Relaxed structures from a DFT study of these cases:
- H2 adsorbed on Cu2O(100) with 5.6 bridging OH per nm² (a model of copper's native oxide), carrying the product of O-H* + Ru(PhEt)(Et-chd) → O-Ru(PhEt)(Et-chd·H)*
- the reaction Ru(PhEt)(Et-chd·H)* + H2 → Ru(Et-chd·H)(H2)* + PhEt on Cu2O(100) with 5.6 bridging OH per nm² (a model of copper's native oxide), carrying the product of O-H* + Ru(PhEt)(Et-chd) → O-Ru(PhEt)(Et-chd·H)*
- the reaction Ru(PhEt)(Et-chd·H)* + H2 → RuH(PhEt)* + Et-chd·H2 on Cu2O(100) with 5.6 bridging OH per nm² (a model of copper's native oxide), carrying the product of O-H* + Ru(PhEt)(Et-chd) → O-Ru(PhEt)(Et-chd·H)*
- the reaction Ru(PhEt)(Et-chd·H)* + H2 → RuH(PhEt)(Et-chd·H)* + H* (with that H on an atom that held the fragment) on Cu2O(100) with 5.6 bridging OH per nm² (a model of copper's native oxide), carrying the product of O-H* + Ru(PhEt)(Et-chd) → O-Ru(PhEt)(Et-chd·H)*

They can include metastable forms and reference structures, such as a clean host or a free molecule. Learned potentials proposed many of the starting structures, and made any amorphous part.

A slab (C16Cu64H40O40Ru), relaxed in r2SCAN+rVV10 with the first 56 atoms held:
161
Lattice="11.9648 0 0 0 11.9648 0 0 0 30" pbc="T T F"
H 2.984 0.804 6.008
H 8.967 0.816 6.012
H 5.975 3.802 6.002
H 11.955 3.81 6.005
H 2.991 6.791 6.003
H 8.97 6.787 6
H -0.001 9.783 6.015
H 5.982 9.79 6.003
O 5.976 2.989 6.521
O 11.957 2.994 6.521
O 2.989 5.976 6.522
O 8.971 5.975 6.521
O 5.98 8.975 6.521
O 11.962 8.967 6.53
O 2.984 11.954 6.526
O 8.966 11.963 6.525
Cu 1.565 0.014 7.71
Cu 4.402 0.014 7.711
Cu 7.549 0.019 7.712
Cu 10.384 0.017 7.71
Cu 1.411 3.013 7.706
Cu 4.558 3.011 7.706
Cu 7.394 3.013 7.707
Cu 10.54 3.014 7.707
Cu 1.57 6.001 7.706
Cu 4.406 5.999 7.708
Cu 7.552 5.999 7.706
Cu 10.388 6.001 7.708
Cu 1.416 8.988 7.714
Cu 4.563 8.997 7.706
Cu 7.397 8.995 7.708
Cu 10.542 8.988 7.713
O 5.975 0.001 8.656
O 2.984 2.988 8.651
O 8.967 2.99 8.653
O 5.98 5.982 8.652
O 11.962 5.983 8.652
O 2.992 8.972 8.655
O 8.968 8.971 8.656
O 11.957 11.963 8.655
Cu 2.983 1.487 9.714
Cu 5.978 1.505 9.71
Cu 8.969 1.488 9.714
Cu 11.958 1.503 9.708
Cu 2.985 4.491 9.708
Cu 5.98 4.481 9.716
Cu 8.97 4.493 9.71
Cu 11.96 4.482 9.714
Cu 2.989 7.469 9.715
Cu 5.978 7.486 9.708
Cu 8.969 7.469 9.718
Cu 11.961 7.485 9.71
Cu 2.986 10.476 9.71
Cu 5.977 10.464 9.718
Cu 8.969 10.476 9.71
Cu 11.958 10.46 9.715
O 0.002 2.99 10.786
O 6.001 2.992 10.786
O 2.981 5.977 10.791
O 8.893 5.978 10.797
O 0.1 8.97 10.793
O 5.982 8.97 10.788
O 2.949 11.96 10.785
O 8.963 11.962 10.788
Cu 7.462 0.051 11.849
Cu 1.504 2.967 11.848
Cu 1.473 5.998 11.843
Cu 10.408 6.001 11.841
Cu 7.493 8.943 11.841
Cu 10.549 8.963 11.83
Cu 4.435 0.023 11.855
Cu 4.519 2.981 11.863
Cu 7.486 3.012 11.868
Cu 10.477 3.016 11.862
Cu 4.44 5.973 11.903
Cu 7.404 5.998 11.893
Cu 1.573 8.955 11.91
Cu 4.534 8.997 11.916
Cu 1.466 11.949 11.867
Cu 10.462 11.949 11.853
O 5.941 0.081 12.889
O 3.015 2.94 12.905
O 8.983 3.031 12.934
O 11.923 6.013 12.882
O 9.029 8.981 12.853
O 11.946 11.947 12.942
O 5.914 6.008 12.991
O 3.063 8.964 13.008
Cu 11.909 4.438 13.837
Cu 2.777 4.508 13.821
Cu 6.239 10.469 13.778
Cu 9.087 10.545 13.83
Cu 2.819 1.396 13.877
Cu 9.09 1.45 13.859
Cu 6.064 1.61 13.881
Cu 11.93 1.585 13.851
Cu 6.075 4.401 13.872
Cu 8.962 4.602 13.883
Cu 8.949 7.438 13.852
Cu 6.18 7.644 13.853
Cu 11.944 7.56 13.873
Cu 11.951 10.36 13.879
Cu 2.842 10.538 13.925
Cu 2.986 7.404 14.012
O 6.678 9.096 14.839
O 9.181 0.013 15.011
O 11.851 3.017 15.027
O 2.492 5.896 14.995
O 2.597 0.004 15.073
O 6.096 2.999 15.087
O 8.877 6.027 15.055
H 4.589 7.83 15.089
O 11.903 8.954 15.09
H 10.039 0.008 15.456
H 0.683 3.03 15.572
H 6.935 2.987 15.566
H 9.66 6.053 15.62
H 0.757 8.954 15.603
H 3.3 0.028 15.734
H 5.136 5.719 15.771
H 3.048 5.766 15.774
H 5.107 11.359 15.914
H 8.698 9.205 16.185
H 7.384 11.34 16.305
Ru 5.687 8.191 16.351
C 5.319 6.087 16.779
H 7.139 4.938 16.948
H 3.347 7.04 17.044
C 5.325 11.403 16.991
H 3.993 9.687 17.057
C 6.804 11.038 17.18
H 5.175 0.479 17.297
C 8.52 9.196 17.27
C 6.355 5.435 17.512
C 4.286 6.767 17.514
H 8.408 7.041 17.48
C 7.087 9.592 17.516
H 10.041 7.714 17.61
H 9.143 10.015 17.66
C 4.366 10.471 17.748
C 8.991 7.879 17.865
H 7.212 11.622 18.019
H 3.475 11.011 18.084
C 6.223 8.953 18.4
C 6.375 5.409 18.881
C 4.283 6.64 18.932
C 5.057 9.765 18.914
H 8.361 4.648 19.008
H 8.906 7.872 18.954
H 6.559 8.112 18.997
H 6.812 2.68 19.083
H 4.348 9.129 19.446
H 3.444 7.041 19.489
C 7.458 4.678 19.623
C 5.294 6 19.595
H 5.413 10.516 19.635
C 7.038 3.251 19.986
H 7.828 2.733 20.532
H 7.713 5.225 20.536
H 6.14 3.255 20.607
H 5.27 5.92 20.677

A slab (C16Cu64H40O40Ru, net moment 2 μB), relaxed in r2SCAN+rVV10 with the first 56 atoms held:
161
Lattice="11.9648 0 0 0 11.9648 0 0 0 30" pbc="T T F"
H 2.984 0.804 6.008
H 8.967 0.816 6.012
H 5.975 3.802 6.002
H 11.955 3.81 6.005
H 2.991 6.791 6.003
H 8.97 6.787 6
H -0.001 9.783 6.015
H 5.982 9.79 6.003
O 5.976 2.989 6.521
O 11.957 2.994 6.521
O 2.989 5.976 6.522
O 8.971 5.975 6.521
O 5.98 8.975 6.521
O 11.962 8.967 6.53
O 2.984 11.954 6.526
O 8.966 11.963 6.525
Cu 1.565 0.014 7.71
Cu 4.402 0.014 7.711
Cu 7.549 0.019 7.712
Cu 10.384 0.017 7.71
Cu 1.411 3.013 7.706
Cu 4.558 3.011 7.706
Cu 7.394 3.013 7.707
Cu 10.54 3.014 7.707
Cu 1.57 6.001 7.706
Cu 4.406 5.999 7.708
Cu 7.552 5.999 7.706
Cu 10.388 6.001 7.708
Cu 1.416 8.988 7.714
Cu 4.563 8.997 7.706
Cu 7.397 8.995 7.708
Cu 10.542 8.988 7.713
O 5.975 0.001 8.656
O 2.984 2.988 8.651
O 8.967 2.99 8.653
O 5.98 5.982 8.652
O 11.962 5.983 8.652
O 2.992 8.972 8.655
O 8.968 8.971 8.656
O 11.957 11.963 8.655
Cu 2.983 1.487 9.714
Cu 5.978 1.505 9.71
Cu 8.969 1.488 9.714
Cu 11.958 1.503 9.708
Cu 2.985 4.491 9.708
Cu 5.98 4.481 9.716
Cu 8.97 4.493 9.71
Cu 11.96 4.482 9.714
Cu 2.989 7.469 9.715
Cu 5.978 7.486 9.708
Cu 8.969 7.469 9.718
Cu 11.961 7.485 9.71
Cu 2.986 10.476 9.71
Cu 5.977 10.464 9.718
Cu 8.969 10.476 9.71
Cu 11.958 10.46 9.715
O -0.001 2.99 10.786
O 6.001 2.992 10.786
O 2.979 5.977 10.792
O 8.892 5.977 10.797
O 0.105 8.97 10.792
O 5.985 8.97 10.787
O 2.949 11.96 10.786
O 8.959 11.963 10.788
Cu 1.501 2.97 11.847
Cu 1.471 5.998 11.841
Cu 10.406 6 11.843
Cu 7.505 8.945 11.829
Cu 10.554 8.962 11.828
Cu 4.435 0.019 11.857
Cu 7.459 0.044 11.85
Cu 4.518 2.981 11.863
Cu 7.485 3.01 11.87
Cu 10.474 3.016 11.863
Cu 4.438 5.972 11.905
Cu 7.403 5.992 11.894
Cu 1.577 8.956 11.911
Cu 4.538 8.995 11.918
Cu 1.464 11.95 11.866
Cu 10.46 11.95 11.851
O 9.035 8.971 12.85
O 5.939 0.069 12.894
O 3.013 2.947 12.903
O 8.981 3.033 12.937
O 11.923 6.013 12.883
O 11.944 11.947 12.941
O 5.912 6 12.992
O 3.066 8.968 13.01
Cu 11.929 1.586 13.848
Cu 11.911 4.438 13.837
Cu 2.782 4.515 13.822
Cu 6.247 10.458 13.781
Cu 9.087 10.538 13.824
Cu 2.815 1.402 13.872
Cu 9.085 1.449 13.856
Cu 6.053 1.604 13.88
Cu 6.06 4.392 13.875
Cu 8.962 4.604 13.887
Cu 8.957 7.43 13.853
Cu 6.19 7.631 13.85
Cu 11.942 7.56 13.875
Cu 11.953 10.359 13.877
Cu 2.84 10.544 13.923
Cu 2.993 7.413 14.019
O 6.696 9.08 14.836
O 9.178 0.007 15.005
O 11.856 3.017 15.026
O 2.506 5.904 15
O 2.592 0.011 15.07
O 6.079 2.991 15.091
O 8.892 6.025 15.066
H 4.557 7.89 15.138
O 11.909 8.955 15.092
H 10.037 0.004 15.445
H 0.691 3.028 15.566
H 6.92 2.98 15.565
H 9.686 6.047 15.615
H 0.768 8.953 15.596
H 3.296 0.038 15.729
H 5.134 5.73 15.779
H 3.059 5.768 15.779
H 5.093 11.361 15.921
H 8.687 9.244 16.184
H 7.37 11.367 16.306
Ru 5.701 8.197 16.361
C 5.32 6.09 16.789
H 7.144 4.945 16.941
C 5.311 11.421 16.997
H 3.354 7.047 17.071
H 3.97 9.714 17.084
C 6.793 11.067 17.184
H 5.158 0.5 17.288
C 8.515 9.227 17.269
C 6.364 5.441 17.512
C 4.296 6.771 17.533
H 8.409 7.069 17.451
C 7.084 9.625 17.526
H 10.036 7.745 17.597
H 9.14 10.043 17.662
C 4.357 10.494 17.768
C 8.985 7.904 17.85
H 7.2 11.656 18.02
H 3.477 11.04 18.119
C 6.23 8.981 18.414
C 6.397 5.418 18.882
H 8.895 7.883 18.939
C 5.057 9.784 18.928
H 8.385 4.655 18.991
C 4.306 6.647 18.951
H 6.572 8.141 19.008
H 6.837 2.689 19.082
H 3.472 7.049 19.516
H 4.354 9.144 19.459
C 7.487 4.688 19.614
C 5.325 6.01 19.605
H 5.414 10.533 19.65
C 7.067 3.262 19.983
H 7.859 2.744 20.528
H 7.751 5.236 20.525
H 6.172 3.269 20.607
H 5.311 5.931 20.687

A slab (C16Cu64H40O40Ru), relaxed in r2SCAN+rVV10 with the first 56 atoms held:
161
Lattice="11.9648 0 0 0 11.9648 0 0 0 30" pbc="T T F"
H 2.984 0.804 6.008
H 8.967 0.816 6.012
H 5.975 3.802 6.002
H 11.955 3.81 6.005
H 2.991 6.791 6.003
H 8.97 6.787 6
H -0.001 9.783 6.015
H 5.982 9.79 6.003
O 5.976 2.989 6.521
O 11.957 2.994 6.521
O 2.989 5.976 6.522
O 8.971 5.975 6.521
O 5.98 8.975 6.521
O 11.962 8.967 6.53
O 2.984 11.954 6.526
O 8.966 11.963 6.525
Cu 1.565 0.014 7.71
Cu 4.402 0.014 7.711
Cu 7.549 0.019 7.712
Cu 10.384 0.017 7.71
Cu 1.411 3.013 7.706
Cu 4.558 3.011 7.706
Cu 7.394 3.013 7.707
Cu 10.54 3.014 7.707
Cu 1.57 6.001 7.706
Cu 4.406 5.999 7.708
Cu 7.552 5.999 7.706
Cu 10.388 6.001 7.708
Cu 1.416 8.988 7.714
Cu 4.563 8.997 7.706
Cu 7.397 8.995 7.708
Cu 10.542 8.988 7.713
O 5.975 0.001 8.656
O 2.984 2.988 8.651
O 8.967 2.99 8.653
O 5.98 5.982 8.652
O 11.962 5.983 8.652
O 2.992 8.972 8.655
O 8.968 8.971 8.656
O 11.957 11.963 8.655
Cu 2.983 1.487 9.714
Cu 5.978 1.505 9.71
Cu 8.969 1.488 9.714
Cu 11.958 1.503 9.708
Cu 2.985 4.491 9.708
Cu 5.98 4.481 9.716
Cu 8.97 4.493 9.71
Cu 11.96 4.482 9.714
Cu 2.989 7.469 9.715
Cu 5.978 7.486 9.708
Cu 8.969 7.469 9.718
Cu 11.961 7.485 9.71
Cu 2.986 10.476 9.71
Cu 5.977 10.464 9.718
Cu 8.969 10.476 9.71
Cu 11.958 10.46 9.715
O 3.035 0.002 10.798
O 0.005 2.99 10.788
O 5.979 2.988 10.777
O 3.1 5.979 10.786
O 8.973 5.974 10.793
O 5.997 8.97 10.796
O 11.905 8.97 10.787
O 8.836 11.961 10.79
Cu 1.458 0.02 11.76
Cu 10.458 2.937 11.841
Cu 1.526 3.053 11.829
Cu 10.527 5.948 11.787
Cu 1.594 5.991 11.832
Cu 1.468 8.98 11.807
Cu 10.361 11.954 11.811
Cu 4.51 3.043 11.86
Cu 7.455 2.953 11.851
Cu 4.572 6.049 11.902
Cu 7.525 6.046 11.928
Cu 7.459 8.939 11.908
Cu 4.503 8.986 11.869
Cu 10.415 8.971 11.873
Cu 4.478 11.878 11.955
Cu 7.405 11.852 11.955
O 11.899 0.017 12.806
O 8.945 2.891 12.901
O 3.025 3.134 12.914
O 0.072 5.953 12.854
O 2.965 9.025 12.871
O 6.046 6.118 13.015
O 8.942 8.916 12.985
O 5.945 11.757 13.079
Cu 2.715 10.644 13.725
Cu 2.76 1.529 13.752
Cu 11.94 1.577 13.792
Cu 0.098 4.371 13.8
Cu 9.22 4.448 13.814
Cu 5.981 4.459 13.805
Cu 9.335 7.285 13.757
Cu 0.099 7.552 13.781
Cu 11.938 10.407 13.773
Cu 9.004 1.345 13.888
Cu 5.951 1.449 13.867
Cu 3.016 4.687 13.901
Cu 2.963 7.458 13.85
Cu 9.039 10.522 13.885
Cu 5.687 7.62 14.051
Cu 5.789 10.261 14.172
O 2.289 0.118 14.837
O 5.939 2.976 14.92
O 0.026 2.976 15.019
O 9.556 5.858 14.951
O 0.052 8.982 14.968
O 2.896 6.084 15.109
O 9.065 11.923 15.108
H 10.484 5.784 15.218
O 5.434 8.896 15.321
H 0.896 9.025 15.438
H 0.862 2.928 15.499
H 6.738 2.963 15.463
H 7.585 6.882 15.46
H 9.925 11.941 15.547
H 2.835 0.111 15.631
H 3.697 6.182 15.642
H 3.124 9.316 15.705
H 8.966 9.073 15.83
H 4.445 11.178 15.912
H 5.737 5.494 16.309
H 3.495 2.955 16.385
C 7.331 6.956 16.512
H 10.001 7.823 16.452
H 6.941 11.231 16.549
C 9.266 8.57 16.764
C 3.141 9.637 16.753
C 4.097 10.839 16.897
H 5.519 1.269 16.967
H 3.11 2.908 17.024
C 6.235 6.189 16.979
H 2.117 9.925 17.044
H 10.815 9.985 17.165
C 8.07 7.853 17.315
Ru 5.761 8.347 17.348
H 3.6 11.692 17.385
H 3.085 7.589 17.524
C 6.515 11.382 17.55
H 7.134 1.486 17.635
C 3.642 8.521 17.633
C 6.213 0.906 17.728
C 9.943 9.577 17.678
C 5.313 10.493 17.717
H 9.283 10.407 17.934
C 5.815 6.346 18.323
H 7.283 11.076 18.267
C 7.56 8.055 18.616
H 10.292 9.113 18.604
H 5.779 1.111 18.711
H 4.973 5.784 18.708
C 5.105 9.742 18.885
C 6.497 7.259 19.143
C 3.77 9.059 19.056
H 8.01 8.804 19.255
H 2.949 9.73 19.366
H 5.808 9.829 19.709
H 3.84 8.259 19.796
H 6.156 7.429 20.157

A slab (C16Cu64H40O40Ru), relaxed in r2SCAN+rVV10 with the first 56 atoms held:
161
Lattice="11.9648 0 0 0 11.9648 0 0 0 30" pbc="T T F"
H 2.984 0.804 6.008
H 8.967 0.816 6.012
H 5.975 3.802 6.002
H 11.955 3.81 6.005
H 2.991 6.791 6.003
H 8.97 6.787 6
H -0.001 9.783 6.015
H 5.982 9.79 6.003
O 5.976 2.989 6.521
O 11.957 2.994 6.521
O 2.989 5.976 6.522
O 8.971 5.975 6.521
O 5.98 8.975 6.521
O 11.962 8.967 6.53
O 2.984 11.954 6.526
O 8.966 11.963 6.525
Cu 1.565 0.014 7.71
Cu 4.402 0.014 7.711
Cu 7.549 0.019 7.712
Cu 10.384 0.017 7.71
Cu 1.411 3.013 7.706
Cu 4.558 3.011 7.706
Cu 7.394 3.013 7.707
Cu 10.54 3.014 7.707
Cu 1.57 6.001 7.706
Cu 4.406 5.999 7.708
Cu 7.552 5.999 7.706
Cu 10.388 6.001 7.708
Cu 1.416 8.988 7.714
Cu 4.563 8.997 7.706
Cu 7.397 8.995 7.708
Cu 10.542 8.988 7.713
O 5.975 0.001 8.656
O 2.984 2.988 8.651
O 8.967 2.99 8.653
O 5.98 5.982 8.652
O 11.962 5.983 8.652
O 2.992 8.972 8.655
O 8.968 8.971 8.656
O 11.957 11.963 8.655
Cu 2.983 1.487 9.714
Cu 5.978 1.505 9.71
Cu 8.969 1.488 9.714
Cu 11.958 1.503 9.708
Cu 2.985 4.491 9.708
Cu 5.98 4.481 9.716
Cu 8.97 4.493 9.71
Cu 11.96 4.482 9.714
Cu 2.989 7.469 9.715
Cu 5.978 7.486 9.708
Cu 8.969 7.469 9.718
Cu 11.961 7.485 9.71
Cu 2.986 10.476 9.71
Cu 5.977 10.464 9.718
Cu 8.969 10.476 9.71
Cu 11.958 10.46 9.715
O 2.996 0 10.786
O 0.003 2.991 10.79
O 5.994 2.986 10.781
O 3.011 5.978 10.789
O 8.957 5.978 10.797
O 5.999 8.967 10.795
O 11.962 8.969 10.796
O 8.918 11.963 10.787
Cu 1.465 0.016 11.803
Cu 10.437 0.003 11.818
Cu 1.511 3.045 11.849
Cu 4.511 3.018 11.855
Cu 7.485 2.989 11.851
Cu 10.472 3.006 11.862
Cu 1.518 6.002 11.86
Cu 4.493 5.999 11.879
Cu 7.481 5.995 11.897
Cu 10.466 5.995 11.851
Cu 7.464 8.95 11.906
Cu 1.509 8.966 11.852
Cu 4.529 8.966 11.894
Cu 10.467 8.966 11.875
Cu 4.462 11.889 11.894
Cu 7.448 11.884 11.89
O 11.938 0.022 12.873
O 8.968 3.019 12.927
O 3.022 3.092 12.913
O 0.01 6.01 12.909
O 3.013 8.998 12.923
O 5.98 5.987 12.961
O 8.97 8.962 12.952
O 5.954 11.773 12.958
Cu 6.039 1.413 13.824
Cu 2.78 1.502 13.79
Cu 0.002 1.615 13.81
Cu 6.038 4.339 13.773
Cu 0.009 10.398 13.82
Cu 2.744 10.61 13.779
Cu 9.143 1.445 13.854
Cu 0.032 4.436 13.857
Cu 2.976 4.642 13.901
Cu 9.102 4.582 13.88
Cu 2.972 7.435 13.891
Cu 9.086 7.403 13.911
Cu 0.042 7.581 13.865
Cu 9.145 10.54 13.877
Cu 6.045 7.499 14.014
Cu 6.089 10.245 13.987
O 2.412 0.084 14.91
O 6.04 2.884 14.924
O 9.323 0.025 15.017
O 11.961 3.014 15.038
O 0.022 9.002 15.049
O 2.871 6.042 15.101
O 9.213 5.982 15.09
O 6.263 8.872 15.164
H 10.217 0.032 15.385
H 6.834 2.886 15.474
H 0.818 2.994 15.545
H 10.095 5.978 15.485
H 0.852 9.02 15.544
H 3.016 0.083 15.662
H 3.637 6.072 15.693
H 3.384 9.311 15.817
H 4.754 11.179 15.8
H 7.055 5.605 15.883
H 7.214 11.185 15.936
H 4.936 4.418 16.293
H 3.308 2.519 16.423
C 6.504 5.775 16.801
C 3.533 9.686 16.84
C 4.566 10.835 16.829
H 6.143 1.194 17.045
Ru 5.992 8.286 17.01
C 7.095 11.198 17.026
H 3.04 2.394 17.109
C 5.324 5.083 17.058
H 7.905 1.232 17.181
H 2.555 10.045 17.199
C 5.895 10.386 17.407
H 7.999 10.733 17.432
H 4.201 11.706 17.393
C 7.007 0.689 17.486
H 8.126 6.906 17.734
C 4.07 8.581 17.723
C 7.081 6.614 17.799
H 3.446 7.684 17.771
C 4.684 5.154 18.296
H 3.798 4.56 18.477
H 6.915 0.758 18.573
C 5.875 9.651 18.618
C 6.359 6.734 19.019
C 4.506 9.19 19.06
C 5.21 5.971 19.292
H 6.722 9.691 19.299
H 3.854 10.015 19.399
H 6.793 7.314 19.826
H 4.566 8.46 19.862
H 2.59 5.29 20.218
H 2.755 7.042 20.18
C 4.601 6.001 20.669
C 3.079 6.138 20.697
H 4.883 5.075 21.185
H 5.057 6.812 21.244
H 2.72 6.187 21.726

A slab (C16Cu64H38O40Ru), relaxed in r2SCAN+rVV10 with the first 56 atoms held:
159
Lattice="11.9648 0 0 0 11.9648 0 0 0 30" pbc="T T F"
H 2.984 0.804 6.008
H 8.967 0.816 6.012
H 5.975 3.802 6.002
H 11.955 3.81 6.005
H 2.991 6.791 6.003
H 8.97 6.787 6
H -0.001 9.783 6.015
H 5.982 9.79 6.003
O 5.976 2.989 6.521
O 11.957 2.994 6.521
O 2.989 5.976 6.522
O 8.971 5.975 6.521
O 5.98 8.975 6.521
O 11.962 8.967 6.53
O 2.984 11.954 6.526
O 8.966 11.963 6.525
Cu 1.565 0.014 7.71
Cu 4.402 0.014 7.711
Cu 7.549 0.019 7.712
Cu 10.384 0.017 7.71
Cu 1.411 3.013 7.706
Cu 4.558 3.011 7.706
Cu 7.394 3.013 7.707
Cu 10.54 3.014 7.707
Cu 1.57 6.001 7.706
Cu 4.406 5.999 7.708
Cu 7.552 5.999 7.706
Cu 10.388 6.001 7.708
Cu 1.416 8.988 7.714
Cu 4.563 8.997 7.706
Cu 7.397 8.995 7.708
Cu 10.542 8.988 7.713
O 5.975 0.001 8.656
O 2.984 2.988 8.651
O 8.967 2.99 8.653
O 5.98 5.982 8.652
O 11.962 5.983 8.652
O 2.992 8.972 8.655
O 8.968 8.971 8.656
O 11.957 11.963 8.655
Cu 2.983 1.487 9.714
Cu 5.978 1.505 9.71
Cu 8.969 1.488 9.714
Cu 11.958 1.503 9.708
Cu 2.985 4.491 9.708
Cu 5.98 4.481 9.716
Cu 8.97 4.493 9.71
Cu 11.96 4.482 9.714
Cu 2.989 7.469 9.715
Cu 5.978 7.486 9.708
Cu 8.969 7.469 9.718
Cu 11.961 7.485 9.71
Cu 2.986 10.476 9.71
Cu 5.977 10.464 9.718
Cu 8.969 10.476 9.71
Cu 11.958 10.46 9.715
O 8.971 -0.001 10.788
O 5.961 2.991 10.787
O 11.912 2.99 10.787
O 3.004 5.978 10.792
O 8.928 5.978 10.792
O 0.086 8.97 10.794
O 5.973 8.97 10.79
O 2.978 11.959 10.79
Cu 1.447 2.979 11.846
Cu 4.451 2.978 11.832
Cu 1.494 5.987 11.838
Cu 10.446 6.001 11.833
Cu 7.494 8.992 11.82
Cu 10.533 8.992 11.83
Cu 4.465 0 11.868
Cu 7.484 0.04 11.866
Cu 10.469 0 11.856
Cu 7.424 3.004 11.896
Cu 10.421 3.001 11.87
Cu 4.476 5.977 11.894
Cu 7.446 5.957 11.886
Cu 1.562 8.96 11.905
Cu 4.53 8.969 11.927
Cu 1.488 11.955 11.864
O 5.974 0.045 12.913
O 2.956 2.962 12.896
O 8.924 3.019 12.949
O 11.953 6.008 12.889
O 9.01 9.033 12.85
O 11.961 11.962 12.934
O 5.961 5.959 12.977
O 3.049 8.946 13.011
Cu 5.743 4.333 13.823
Cu 11.93 4.427 13.838
Cu 2.81 4.531 13.844
Cu 9.058 7.47 13.818
Cu 6.23 7.593 13.801
Cu 6.222 10.439 13.831
Cu 9.07 10.588 13.844
Cu 2.847 1.401 13.867
Cu 9.085 1.458 13.893
Cu 5.771 1.563 13.908
Cu 11.94 1.589 13.86
Cu 9.094 4.602 13.856
Cu 11.948 7.575 13.856
Cu 11.954 10.381 13.878
Cu 2.857 10.527 13.924
Cu 2.855 7.385 13.955
O 6.549 9.01 14.877
O 5.45 2.965 15.047
O 11.88 3.017 15.042
O 2.556 5.922 15.041
O 9.137 6.049 15.002
O 2.657 0.003 15.065
O 9.161 0.03 15.054
O 11.898 8.969 15.079
H 10.015 0.018 15.504
H 9.979 6.086 15.474
H 0.721 3.025 15.575
H 5.198 5.891 15.626
H 0.747 8.967 15.599
H 3.376 0.018 15.71
H 6.071 3.03 15.784
H 3.173 5.839 15.777
H 5.092 10.99 15.87
H 7.346 4.86 16.205
H 8.918 9.236 16.174
H 7.348 11.206 16.344
Ru 5.937 8.088 16.51
C 5.557 5.976 16.658
H 9.276 4.017 16.809
C 5.275 10.839 16.943
C 6.695 5.192 17.006
H 8.229 2.631 17.111
H 3.623 9.395 17.213
C 6.797 10.809 17.198
C 8.746 9.17 17.258
H 3.67 6.793 17.447
H 8.785 7.01 17.426
C 4.693 9.517 17.402
H 10.378 7.782 17.476
C 7.278 9.397 17.51
H 4.808 11.679 17.483
C 8.902 3.35 17.589
C 4.671 6.441 17.677
H 9.29 10.029 17.68
C 9.337 7.876 17.796
H 9.756 2.791 17.973
H 7.06 11.445 18.054
C 6.985 4.894 18.314
C 6.515 8.644 18.45
C 8.207 4.11 18.711
C 5.181 9.254 18.825
H 9.318 7.848 18.888
C 4.96 6.056 19.011
H 6.967 7.855 19.045
H 8.921 4.804 19.173
C 6.085 5.338 19.324
H 4.556 8.543 19.361
H 5.259 10.168 19.439
H 7.924 3.415 19.51
H 4.261 6.318 19.798
H 6.275 5.058 20.355
